Relaxed surfaces of HfCaGe2Se6 (R3)

Miller indices refer to the conventional cell with roughly a = 6.7 Å, c = 19.5 Å. A slab's termination, or an adsorbate's site, needn't be the most stable one. Unless it was free, the lattice is the bulk crystal's, which may come from another functional.

A (0001) slab (2 Ca, 4 Ge, 2 Hf and 12 Se atoms), relaxed in r2SCAN+rVV10 with the first 8 atoms held:
20
Lattice="6.7489 0 0 -3.3745 5.8447 0 0 0 25.1868" pbc="T T F"
Ge 0 0 10.45
Se 4.455 0.199 11.018
Se 1.32 1.887 11.018
Se 4.349 3.759 11.018
Se -0.956 1.814 14.169
Se 2.281 4.11 14.169
Se -1.326 5.765 14.169
Ge 0 3.896 14.759
Se 2.278 0.22 7.504
Se 5.42 1.863 7.504
Se 2.426 3.762 7.504
Ge 0 0 8.103
Ca 0 3.896 9.235
Hf 3.374 1.948 9.27
Hf 0 0 15.926
Ca 3.374 1.948 15.926
Ge 0 3.896 17.103
Se 0.96 1.813 17.686
Se -2.284 4.106 17.686
Se 1.324 5.77 17.686
